Relaxed surfaces of Tl2OsO5 (P63/m)

Miller indices refer to the conventional cell with roughly a = 10.8 Å, c = 8.3 Å. A slab's termination, or an adsorbate's site, needn't be the most stable one. Unless it was free, the lattice is the bulk crystal's, which may come from another functional.

A (11-21) slab (90 O, 18 Os and 36 Tl atoms), relaxed in r2SCAN with the first 55 atoms held:
144
Lattice="13.5369 0 0 1.0386 13.497 0 0 0 27.9436" pbc="T T F"
Tl 3.661 4.119 11.47
Tl 13.347 4.003 11.565
Tl 13.557 7.849 11.688
Tl 9.371 8.677 11.728
Tl 5.185 9.506 11.768
Tl 5.394 13.352 11.891
O 11.129 2.867 12.004
Tl 1.543 13.235 11.986
O 10.979 0.325 12.087
O 7.639 6.523 12.125
O 5.091 6.441 12.346
O 7.372 11.247 12.389
O 3.072 11.118 12.487
Tl 9.149 4.496 12.551
O 4.169 2.095 13.056
Os 11.205 1.553 13.328
O 11.652 8.393 13.313
Os 6.43 6.565 13.483
O 12.85 2.057 13.7
O 2.216 3.562 13.746
Tl 6.579 1.914 13.808
O 13.092 6.352 13.835
O 3.713 9.11 13.901
O 1.166 9.195 13.941
O 9.262 10.422 13.905
O 2.408 0.504 13.984
O 6.962 8.174 13.959
Os 2.408 10.442 13.983
Tl 11.973 11.087 13.972
Os 8.001 11.732 13.96
O 1.147 11.752 14.038
O 9.243 12.979 14.003
O 6.697 13.065 14.042
O 9.816 2.326 14.109
Tl 2.792 6.764 14.135
O 7.155 5.116 14.198
O 10.058 6.62 14.244
Os 2.941 2.113 14.461
O 11.256 0.284 14.63
Os 11.703 7.125 14.616
O 5.202 6.583 14.888
Tl 13.759 4.181 15.392
O 7.338 11.056 15.457
O 4.28 2.236 15.598
O 3.037 10.928 15.554
O 1.731 2.154 15.819
O 11.779 5.81 15.939
O 11.929 8.353 15.857
Tl 8.866 8.939 15.957
Tl 5.015 8.823 16.052
Tl 0 0 16.216
Tl 5.225 12.669 16.175
Tl 9.351 0.828 16.256
Tl 9.56 4.674 16.379
Tl 5.709 4.558 16.474
Tl 8.541 3.153 7.389
Tl 13.618 8.245 7.52
O 7.081 9.824 7.541
O 2.417 1.635 7.601
Tl 3.817 3.809 7.712
Tl 9.929 8.743 7.752
O 13.381 1.59 7.894
O 2.28 6.303 7.89
O 11.458 6.479 8.052
Tl 5.069 13.151 8.196
O 13.718 10.667 8.414
O 6.442 3.477 8.588
Os 1.208 1.697 8.945
O 7.458 12.234 9.031
Os 7.195 10.456 9.128
O 11.81 12.253 9.135
O 7.988 1.617 9.299
O 9.391 4.52 9.327
O 11.941 9.174 9.333
O 1.853 3.282 9.431
O 11.914 4.372 9.42
Os 10.713 5.722 9.446
Os 2.87 6.864 9.436
O 9.403 7.033 9.419
O 1.565 8.206 9.441
O 8.998 10.367 9.441
O 4.15 5.537 9.456
O 4.108 8.096 9.531
Tl 2.482 10.539 9.453
O 1.877 0.19 9.63
O 4.853 1.816 9.645
O 5.492 10.877 9.593
Tl 11.208 1.858 9.677
Tl 6.818 6.247 9.762
Os 12.526 10.813 9.801
Os 6.516 2.308 10.019
O 7.077 9.05 10.252
O 13.592 1.794 10.426
Tl 9.605 12.714 10.586
O 2.174 6.222 10.93
O 13.89 10.983 10.928
O 11.223 6.226 11.046
O 6.671 3.617 11.17
O 11.361 10.776 11.176
O 6.601 1.04 11.324
O 2.684 7.678 16.459
O 2.66 5.126 16.557
O 12.599 11.367 16.658
O 11.699 2.438 16.845
O 7.216 2.432 16.927
O 10.078 11.174 16.947
Tl 0.802 9.456 17.303
O 9.383 6.931 17.426
O 3.344 13.1 17.667
Os 2.798 6.395 17.777
Os 11.449 11.354 18.063
Tl 2.613 2.514 18.2
O 7.636 5.307 18.245
O 4.428 6.919 18.16
O 7.432 8.373 18.206
O 7.846 0.402 18.323
Tl 11.644 6.839 18.302
O 4.912 11.241 18.279
O 5.314 0.495 18.352
Os 6.517 1.773 18.428
Os 12.205 2.937 18.45
O 5.255 3.049 18.434
O 1.415 11.796 18.448
O 13.513 1.624 18.469
O 10.998 4.283 18.472
O 1.361 7.129 18.532
Tl 7.945 11.619 18.46
O 12.039 12.994 18.501
O 13.522 4.139 18.565
O 12.188 9.924 18.733
O 2.93 9.899 18.835
Os 3.219 11.669 18.766
Os 8.126 6.867 18.886
O 2.796 5.151 19.107
O 10.274 11.487 19.457
Tl 5.338 8.88 19.737
O 11.462 2.179 19.843
O 7.177 2.218 19.963
O 9.48 6.959 19.962
O 6.911 6.854 20.169
Tl 14.031 13.416 20.151
Tl 9.268 0.437 20.312
O 3.342 12.267 20.364
Tl 0.819 5.6 20.463

A (11-22) slab (120 O, 24 Os and 48 Tl atoms), relaxed in r2SCAN with the first 102 atoms held:
192
Lattice="13.5369 0 0 0 18.395 0 0 0 30.3839" pbc="T T F"
O 12.666 1.758 11.559
O 1.436 10.464 11.659
O 12.427 10.493 11.748
O 2.73 17.128 12.14
O 5.276 17.099 12.05
O 5.037 7.439 12.239
O 2.489 7.221 12.33
O 9.177 11.174 12.394
O 4.636 1.108 12.557
O 8.936 1.267 12.584
O 4.553 4.963 12.622
O 4.488 10.552 12.674
Os 4.436 12.369 12.714
Tl 11.157 3.452 12.752
O 4.36 14.233 12.774
O 13.493 15.152 12.829
Tl 10.955 8.663 12.912
O 10.938 12.938 12.925
O 10.826 17.991 13.014
Os 3.972 17.947 13.081
Os 3.828 6.474 13.195
O 10.49 6.071 13.279
Tl 13.347 12.263 13.306
O 6.082 12.441 13.337
Tl 6.579 15.329 13.306
Tl 10.43 15.478 13.326
Tl 0 0 13.546
Tl 6.768 9.198 13.546
Tl 3.107 2.917 13.765
Tl 6.958 3.066 13.785
O 7.455 5.954 13.754
Tl 0.189 6.132 13.785
O 3.047 12.324 13.812
Os 9.709 11.921 13.896
Os 9.565 0.448 14.01
O 2.711 0.404 14.078
O 2.599 5.457 14.166
Tl 2.582 9.732 14.179
O 0.044 3.243 14.262
O 9.177 4.162 14.317
Tl 2.38 14.943 14.339
Os 9.101 6.026 14.377
O 9.049 7.843 14.418
O 8.984 13.432 14.469
O 4.601 17.128 14.507
O 8.901 17.287 14.535
O 4.36 7.221 14.698
O 11.048 11.174 14.761
O 8.5 10.956 14.852
O 8.261 1.296 15.041
O 10.807 1.267 14.952
O 1.11 7.902 15.343
O 12.101 7.931 15.432
O 0.871 16.637 15.532
O 11.86 16.419 15.623
O 5.011 1.976 15.686
O 0.47 10.305 15.849
O 4.77 10.464 15.877
O 0.387 14.16 15.915
O 0.322 1.354 15.966
Os 0.27 3.172 16.007
Tl 6.991 12.649 16.045
O 0.194 5.036 16.067
O 9.327 5.954 16.122
O 6.772 3.74 16.218
Tl 6.788 17.86 16.205
O 6.66 8.793 16.306
Os 13.343 8.75 16.374
Os 13.198 15.671 16.488
Tl 9.181 3.066 16.599
O 1.915 3.243 16.63
Tl 2.413 6.132 16.599
Tl 6.264 6.28 16.619
O 6.323 15.268 16.572
Tl 2.602 0 16.838
Tl 9.371 9.198 16.838
O 3.289 15.152 17.047
O 12.418 3.127 17.105
Tl 12.478 12.115 17.057
Tl 2.792 12.263 17.078
Tl 9.56 15.329 17.078
Os 5.543 2.724 17.189
Os 5.399 9.645 17.303
O 12.082 9.602 17.37
Tl 11.953 0.535 17.472
O 11.97 14.655 17.459
Tl 11.751 5.746 17.632
O 9.415 12.441 17.555
O 5.011 13.359 17.61
Os 4.934 15.223 17.67
O 4.883 17.041 17.71
O 4.818 4.235 17.762
O 0.435 7.931 17.8
O 4.735 8.09 17.827
O 0.194 16.419 17.99
O 4.334 1.758 18.145
O 6.882 1.976 18.054
O 6.641 10.464 18.244
O 4.094 10.493 18.334
O 10.481 17.099 18.636
O 7.934 17.128 18.725
O 10.242 7.439 18.825
Tl 7.913 6.178 7.428
O 8.325 3.327 7.701
O 9.234 7.809 8.741
O 6.714 7.921 8.972
O 9.304 16.579 9.021
O 6.736 16.328 9.074
O 0.625 2.439 9.257
O 8.706 10.264 9.269
O 13.172 10.575 9.311
O 8.654 1.369 9.378
Os 8.562 3.154 9.404
O 8.772 14.105 9.425
O 8.45 5.079 9.53
Tl 1.727 12.689 9.516
O 1.447 8.791 9.744
Os 8.057 8.737 9.803
Os 8.107 15.649 9.914
Tl 1.706 17.981 9.874
O 1.151 15.264 9.975
O 10.166 3.31 10.094
Tl 1.051 6.189 10.242
Tl 10.54 6.157 10.189
Tl 11.136 12.243 10.437
Tl 4.543 15.297 10.449
O 7.142 3.107 10.467
Tl 7.342 12.173 10.502
O 11.651 15.126 10.545
Tl 10.707 18.355 10.463
Tl 4.282 9.22 10.56
Os 0.198 9.66 10.685
O 6.818 9.615 10.842
Tl 6.709 0.51 10.873
Os 0.517 2.74 10.941
O 4.189 12.42 10.966
O 13.444 13.351 11.007
O 6.846 14.63 10.968
O 12.968 4.196 11.065
Tl 6.553 5.659 11.102
Os 13.301 15.226 11.085
O 13.282 17.043 11.071
O 8.737 7.955 11.241
O 13.003 8.099 11.155
O 1.833 3.853 11.424
O 8.568 16.442 11.442
O 1.564 1.414 11.615
O 7.807 7.784 18.769
O 0.802 11.151 18.942
O 7.538 5.344 18.96
O 0.634 1.243 19.142
O 9.905 1.098 19.229
Tl 2.818 3.538 19.281
O 9.94 5.001 19.319
O 9.626 10.549 19.313
Os 9.607 12.367 19.299
Os 8.854 6.458 19.443
O 2.525 12.962 19.416
O 9.463 14.242 19.377
O 5.182 15.173 19.418
Tl 2.662 8.687 19.511
O 2.552 17.977 19.542
Os 9.173 17.933 19.698
O 11.256 12.467 19.838
Tl 5.089 18.372 19.824
O 2.229 6.09 19.917
Tl 12.2 9.237 19.921
Tl 4.828 12.296 19.935
Tl 11.771 15.349 19.947
Tl 2.029 15.419 19.882
Tl 8.319 3.008 20.142
Tl 12.368 3.041 20.195
O 12.741 5.888 20.29
O 8.22 12.329 20.409
Tl 7.665 9.611 20.51
Os 1.264 11.943 20.47
O 7.924 0.407 20.64
Os 1.313 0.461 20.58
O 0.921 4.118 20.854
Tl 7.644 14.903 20.868
Os 0.809 6.043 20.98
O 0.717 7.829 21.006
O 0.599 13.487 20.959
O 8.746 6.758 21.127
O 9.736 17.017 21.073
O 0.665 17.329 21.114
O 2.635 11.264 21.309
O 2.657 1.276 21.412
O 0.067 11.013 21.363
O 0.136 1.389 21.643
O 1.046 5.871 22.683
Tl 1.458 3.02 22.956

A (0001) slab (60 O, 12 Os and 24 Tl atoms), relaxed in r2SCAN with the first 46 atoms held:
96
Lattice="10.6204 0 0 -5.3102 9.1975 0 0 0 30.882" pbc="T T F"
Tl 5.31 3.066 11.702
O 7.607 1.267 11.986
O 2.604 1.976 11.986
O 5.72 5.954 11.986
Os 7.216 0.448 13.495
O 5.554 1.296 13.495
O 0.548 1.758 13.495
Os 2.09 2.724 13.495
Tl -1.375 3.452 13.495
O 3.656 3.74 13.495
O 1.166 4.235 13.495
O 6.721 4.162 13.495
Os 6.624 6.026 13.495
O -2.226 6.071 13.495
Tl 3.008 6.28 13.495
O -4.062 7.843 13.495
O 1.06 8.09 13.495
Tl -1.633 8.663 13.495
O 3.513 8.793 13.495
O 7.607 1.267 15.004
O 2.604 1.976 15.004
O 5.72 5.954 15.004
Tl 5.31 3.066 15.288
Tl 0 0 15.594
Tl 0 6.132 15.899
O -0.41 3.243 16.183
O 2.706 7.221 16.183
O -2.297 7.931 16.183
O 1.797 0.404 17.692
Tl 6.943 0.535 17.692
O 4.25 1.108 17.692
O 9.372 1.354 17.692
Tl 2.302 2.917 17.692
O 7.536 3.127 17.692
Os -1.314 3.172 17.692
O -1.411 5.036 17.692
O 4.144 4.963 17.692
O 1.654 5.457 17.692
Tl 6.686 5.746 17.692
Os 3.22 6.474 17.692
O 4.762 7.439 17.692
O -0.243 7.902 17.692
Os -1.906 8.75 17.692
O -0.41 3.243 19.201
O 2.706 7.221 19.201
O -2.297 7.931 19.201
Tl 0 6.132 7.478
Tl 0 0 7.623
O -0.372 3.193 7.77
O 2.731 7.279 7.77
O -2.359 7.923 7.77
O 1.777 0.446 9.262
O 4.232 1.085 9.287
O 9.346 1.315 9.262
O 7.564 3.123 9.287
Os -1.283 3.158 9.261
O -1.375 5.018 9.265
O 4.134 4.99 9.287
O 1.652 5.498 9.265
Os 3.217 6.508 9.261
O 4.808 7.436 9.262
O -0.277 7.88 9.265
Os -1.934 8.73 9.261
Tl 6.883 0.57 9.403
Tl 2.363 2.952 9.403
Tl 6.685 5.675 9.403
O -0.352 3.203 10.751
O 2.712 7.292 10.751
O -2.361 7.901 10.751
Tl 0 6.132 11.086
Tl 0 0 11.561
Tl 0 6.132 19.514
Tl 0 0 19.93
Tl 5.31 3.066 20.014
O 7.537 1.274 20.267
O 2.645 2.034 20.267
O 5.749 5.89 20.267
O 5.479 1.282 21.747
O 0.593 1.802 21.745
O 3.681 3.812 21.747
O 6.771 4.103 21.747
O -4.046 7.783 21.745
O 3.453 8.81 21.745
Os 7.173 0.463 21.8
Os 2.125 2.754 21.8
Os 6.633 5.98 21.8
Tl -1.363 3.457 21.944
O 1.195 4.262 21.905
O -2.216 6.032 21.905
Tl 2.998 6.288 21.944
O 1.022 8.101 21.905
Tl -1.634 8.65 21.944
O 7.556 1.343 23.25
O 2.696 1.983 23.25
O 5.679 5.872 23.25
Tl 5.31 3.066 23.556

A (20-21) slab (90 O, 18 Os and 36 Tl atoms), relaxed in r2SCAN with the first 88 atoms held:
144
Lattice="10.6204 0 0 5.3102 19.142 0 0 0 30.3165" pbc="T T F"
O 12.275 15.505 11.452
Tl 6.943 5.778 11.736
Tl 10.62 17.401 11.722
O 2.604 8.828 11.763
Os 12.71 10.511 11.832
O 9.209 15.302 11.821
O 1.797 5.715 11.85
O 14.765 15.267 11.885
O 5.72 18.101 12.307
O 7.607 8.487 12.385
Tl 5.31 12.247 12.394
O 3.013 3.589 12.591
Os 3.404 5.306 12.598
Tl 8.319 0.439 12.746
O 11.169 10.047 12.679
O 10.211 13.117 12.669
O 3.085 0.338 12.93
Os 1.314 0.316 12.97
O 5.554 9.824 13.085
O 8.017 3.248 13.213
Tl 10.62 7.361 13.213
O 13.224 11.475 13.213
O 5.067 4.898 13.341
O 7.536 14.385 13.496
Os 9.306 14.406 13.456
O 10.072 4.676 13.747
Tl 12.922 14.284 13.68
O 11.03 1.605 13.757
Os 7.216 9.417 13.828
O 7.607 11.134 13.835
Tl 5.31 2.476 14.032
O 3.013 6.236 14.041
O 10.211 15.764 14.119
O 11.786 18.598 14.541
Os 8.531 4.212 14.594
O 8.823 9.007 14.576
O 6.721 18.563 14.605
O 8.017 5.895 14.663
Tl 3.677 8.945 14.69
Tl 5.31 16.464 14.704
O 14.276 18.36 14.974
O 9.372 13.533 15.05
Tl 1.375 3.862 15.232
O 6.37 8.669 15.193
Tl 10.62 11.042 15.23
Tl 9.245 18.222 15.227
O 4.25 13.415 15.266
O 11.869 8.551 15.409
O 6.965 3.724 15.485
Tl 5.31 5.62 15.755
Tl 6.943 13.139 15.769
O 13.224 16.189 15.796
O 3.899 3.521 15.854
O 9.455 3.486 15.919
O 12.417 13.077 15.883
Os 12.71 17.872 15.865
O 11.03 6.32 16.34
Tl 10.62 0.467 16.427
O 7.607 15.849 16.418
O 13.634 10.95 16.624
Os 14.024 12.667 16.631
O 4.901 1.337 16.702
O 11.169 17.408 16.712
Tl 8.319 7.8 16.78
O 3.085 7.699 16.964
Os 11.934 7.678 17.003
O 5.554 17.186 17.118
O 8.017 10.61 17.246
Tl 10.62 14.723 17.246
O 13.224 18.836 17.246
O 5.067 12.26 17.374
O 2.226 2.604 17.529
Os 3.996 2.626 17.489
Tl 7.612 2.503 17.713
O 11.03 8.967 17.79
O 10.072 12.038 17.78
Os 7.216 16.778 17.862
O 7.607 18.495 17.868
Tl 5.31 9.837 18.065
O 13.634 13.597 18.074
O 4.901 3.983 18.152
O 6.476 6.817 18.574
O 12.031 6.782 18.638
Os 8.531 11.574 18.627
O 8.823 16.369 18.609
Tl 10.62 4.683 18.737
O 8.017 13.256 18.696
Tl 14.298 16.306 18.723
O 9.654 17.998 7.245
O 6.465 13.051 7.534
Tl 12.164 17.686 7.747
O 7.214 17.942 8.005
O 5.792 10.732 8.406
O 7.859 1.067 8.535
O 8.318 15.671 8.638
Os 8.755 17.354 8.599
Tl 13.752 12.218 8.823
Os 6.64 12.14 9.002
O 8.392 12.204 9.009
O 5.818 2.559 9.072
O 13.313 14.984 9.196
O 10.493 16.843 9.315
Tl 15.699 18.961 9.555
O 4.745 16.445 9.715
Os 7.342 2.106 9.842
Tl 10.535 14.395 9.846
O 5.642 13.314 9.913
O 7.909 3.759 9.969
O 8.558 18.239 10.129
O 11.803 11.242 10.505
Tl 3.778 1.674 10.619
Tl 5.35 9.157 10.627
Os 13.829 15.967 10.556
O 13.334 17.67 10.612
O 6.789 11.218 10.701
O 8.947 1.602 10.76
O 3.674 11.017 10.93
Tl 9.211 10.937 11.15
Tl 6.685 15.531 11.062
O 6.451 1.365 11.204
O 4.287 6.022 11.268
O 1.249 1.2 11.377
Tl 10.507 3.421 11.466
Tl 10.184 18.541 18.816
O 9.033 6.58 18.917
O 4.085 1.762 19.053
O 6.335 16.044 19.186
Tl 12.063 11.277 19.268
Tl 4.006 6.389 19.392
O 6.95 11.07 19.544
O 8.018 4.443 19.719
O 3.828 10.872 19.763
Tl 5.285 12.917 19.82
Os 7.449 6.105 19.876
O 9.446 10.808 19.94
Tl 10.511 8.083 20.266
O 4.934 8.734 20.505
O 6.02 5.61 20.788
O 8.006 7.205 21.131
O 12.756 9.848 21.321
Os 3.896 9.872 21.413
Tl 7.399 9.849 21.65
O 4.747 11.214 22.129
O 3.934 8.857 22.826

A (20-21) slab (150 O, 30 Os and 60 Tl atoms), relaxed in r2SCAN with the first 88 atoms held:
240
Lattice="10.6204 0 0 5.3102 19.142 0 0 0 38.3828" pbc="T T F"
O 6.965 3.724 15.485
Tl 5.31 5.62 15.755
Tl 6.943 13.139 15.769
O 13.224 16.189 15.796
O 3.899 3.521 15.854
O 9.455 3.486 15.919
O 12.417 13.077 15.883
Os 12.71 17.872 15.865
O 11.03 6.32 16.34
Tl 10.62 0.467 16.427
O 7.607 15.849 16.418
O 13.634 10.95 16.624
Os 14.024 12.667 16.631
O 4.901 1.337 16.702
O 11.169 17.408 16.712
Tl 8.319 7.8 16.78
O 3.085 7.699 16.964
Os 11.934 7.678 17.003
O 5.554 17.186 17.118
O 8.017 10.61 17.246
Tl 10.62 14.723 17.246
O 13.224 18.836 17.246
O 5.067 12.26 17.374
O 2.226 2.604 17.529
Os 3.996 2.626 17.489
Tl 7.612 2.503 17.713
O 11.03 8.967 17.79
O 10.072 12.038 17.78
Os 7.216 16.778 17.862
O 7.607 18.495 17.868
Tl 5.31 9.837 18.065
O 13.634 13.597 18.074
O 4.901 3.983 18.152
O 6.476 6.817 18.574
O 12.031 6.782 18.638
Os 8.531 11.574 18.627
O 8.823 16.369 18.609
Tl 10.62 4.683 18.737
O 8.017 13.256 18.696
Tl 14.298 16.306 18.723
O 8.966 6.579 19.007
O 4.062 1.752 19.083
O 6.37 16.031 19.226
O 9.56 1.634 19.299
Tl 3.935 6.441 19.26
Tl 11.996 11.224 19.265
Tl 10.62 18.403 19.263
O 11.869 15.913 19.442
O 6.965 11.085 19.518
Tl 1.633 1.359 19.802
O 7.914 4.409 19.829
Tl 5.31 12.982 19.788
O 7.107 1.296 19.916
Os 7.4 6.091 19.899
O 3.899 10.883 19.887
O 9.455 10.848 19.952
O 11.03 13.682 20.374
O 2.297 4.068 20.451
Tl 10.62 7.828 20.46
Os 8.714 0.887 20.664
O 5.858 5.627 20.745
O 4.901 8.698 20.735
O 13.634 18.312 20.657
Tl 8.319 15.161 20.813
Os 11.934 15.039 21.036
O 13.705 15.061 20.997
O 10.864 5.405 21.151
Tl 5.31 2.942 21.279
O 7.914 7.055 21.279
O 8.017 17.971 21.279
O 10.377 0.479 21.407
Os 3.996 9.987 21.522
O 12.846 9.966 21.562
Tl 7.612 9.865 21.746
O 4.762 0.257 21.813
O 11.03 16.328 21.824
Os 1.906 4.998 21.895
O 2.297 6.714 21.901
O 8.324 1.816 22.107
Tl 5.31 17.198 22.098
O 4.901 11.345 22.185
O 3.513 4.588 22.642
O 6.476 14.179 22.607
O 2.706 1.475 22.729
O 12.031 14.143 22.671
Os 8.531 18.935 22.66
Tl 8.987 4.525 22.756
Tl 10.62 12.045 22.77
O 9.691 17.92 7.21
O 6.447 13.044 7.534
Tl 12.208 17.586 7.705
O 7.26 17.934 8.025
O 5.769 10.724 8.394
O 7.855 0.889 8.557
Os 8.802 17.331 8.592
O 8.329 15.657 8.672
Tl 13.757 12.154 8.81
O 8.41 12.137 8.937
O 5.794 2.372 8.963
Os 6.66 12.112 8.982
O 13.29 14.894 9.24
O 10.538 16.786 9.298
Tl 15.649 18.926 9.596
O 4.716 16.366 9.732
Os 7.295 1.979 9.813
Tl 10.54 14.355 9.842
O 7.834 3.64 9.901
O 5.732 13.293 9.95
O 8.665 18.264 10.101
Tl 3.728 1.705 10.528
O 11.848 11.159 10.466
Tl 5.389 9.123 10.588
Os 13.817 15.881 10.594
O 6.837 11.151 10.665
O 13.326 17.585 10.671
O 8.879 1.513 10.779
O 3.712 10.994 10.935
Tl 9.254 10.868 11.078
Tl 6.692 15.538 11.055
O 6.369 1.311 11.189
O 4.244 6.007 11.175
O 1.249 1.255 11.282
Tl 10.344 3.39 11.516
O 12.26 15.423 11.501
Tl 6.792 5.681 11.644
Tl 10.677 17.409 11.686
O 1.785 5.709 11.845
O 2.695 8.825 11.834
Os 12.744 10.472 11.828
O 9.22 15.28 11.804
O 14.762 15.171 11.915
O 5.742 18.164 12.204
O 7.736 8.4 12.418
Tl 5.414 12.187 12.383
Os 3.366 5.353 12.537
O 3.035 3.621 12.622
O 11.183 9.996 12.635
O 10.161 13.064 12.68
Tl 8.211 0.384 12.801
Os 1.324 0.382 12.887
O 3.087 0.431 12.86
O 5.637 9.721 13.073
O 8.034 3.313 13.199
O 13.218 11.468 13.198
O 5.089 4.962 13.309
Tl 10.699 7.469 13.424
Os 9.294 14.399 13.432
O 7.526 14.386 13.482
O 11.012 1.683 13.644
Tl 12.917 14.24 13.664
O 10.07 4.732 13.784
Os 7.287 9.352 13.823
O 7.69 11.064 13.807
Tl 5.28 2.549 13.953
O 3.035 6.303 13.991
O 10.207 15.748 14.102
O 6.701 18.643 14.52
O 11.786 18.599 14.544
Os 8.522 4.245 14.618
O 8.89 8.96 14.638
Tl 5.32 16.479 14.639
O 8.003 5.921 14.721
Tl 3.735 8.936 14.669
O 14.28 18.363 14.983
Tl 10.555 11.139 15.117
O 9.358 13.545 15.059
Tl 1.396 3.861 15.211
O 6.431 8.636 15.208
Tl 9.259 18.214 15.154
O 4.249 13.421 15.274
O 11.88 8.551 15.408
O 4.06 9.112 23.132
O 8.961 13.975 23.111
Tl 3.915 13.798 23.193
Tl 12.016 18.622 23.243
O 11.688 4.244 23.259
Tl 5.385 6.517 23.282
O 9.558 9.016 23.342
O 6.605 4.152 23.576
O 6.97 18.429 23.581
Tl 10.573 1.198 23.831
Tl 12.246 8.639 23.796
O 14.465 18.202 23.848
O 7.098 8.757 24.014
O 7.929 11.822 23.981
Os 7.39 13.504 23.964
O 9.459 18.243 24.008
O 5.8 1.944 24.508
O 12.914 11.315 24.516
Tl 10.73 15.171 24.557
O 8.349 6.615 24.685
Os 8.717 8.321 24.732
Tl 3.064 3.37 24.815
O 5.816 13.01 24.771
O 4.686 16.003 24.802
Tl 5.206 10.241 25.049
O 8.489 3.336 25.11
Os 6.725 3.304 25.191
O 10.852 12.705 25.216
O 7.822 14.506 25.344
O 2.801 6.145 25.367
O 10.371 7.945 25.508
Os 14.499 17.409 25.556
O 12.75 17.552 25.596
Tl 7.495 17.387 25.792
O 12.952 13.944 25.901
O 5.88 4.623 25.988
O 4.731 7.752 25.968
Os 12.537 12.221 25.968
Tl 10.603 5.409 26.071
O 15.504 18.753 26.091
O 8.346 9.304 26.169
Tl 5.317 0.367 26.573
O 1.294 2.388 26.586
Os 3.199 7.159 26.741
O 2.553 8.795 26.729
Tl 9.06 11.925 26.682
O 6.814 2.371 26.784
O 3.468 11.866 26.761
Tl 4.814 14.2 26.796
O 3.826 2.277 26.987
O 14.579 16.608 27.141
O 11.609 11.449 27.249
Tl 9.398 2.065 27.59
O 12.243 6.616 27.605
O 8.808 6.302 27.743
O 2.833 0.096 27.788
Tl 6.564 7.531 27.769
Tl 10.783 8.673 27.808
Os 2.264 1.754 27.925
O 4.114 6.499 28.096
O 10.28 4.397 28.421
Tl 5.35 3.761 28.485
O 0.827 1.293 28.86
O 2.794 2.87 29.191
O 8.033 3.596 29.195
Os 8.755 5.205 29.175
O 7.159 5.915 29.585
Tl 1.638 5.19 29.711
O 9.626 5.735 30.566
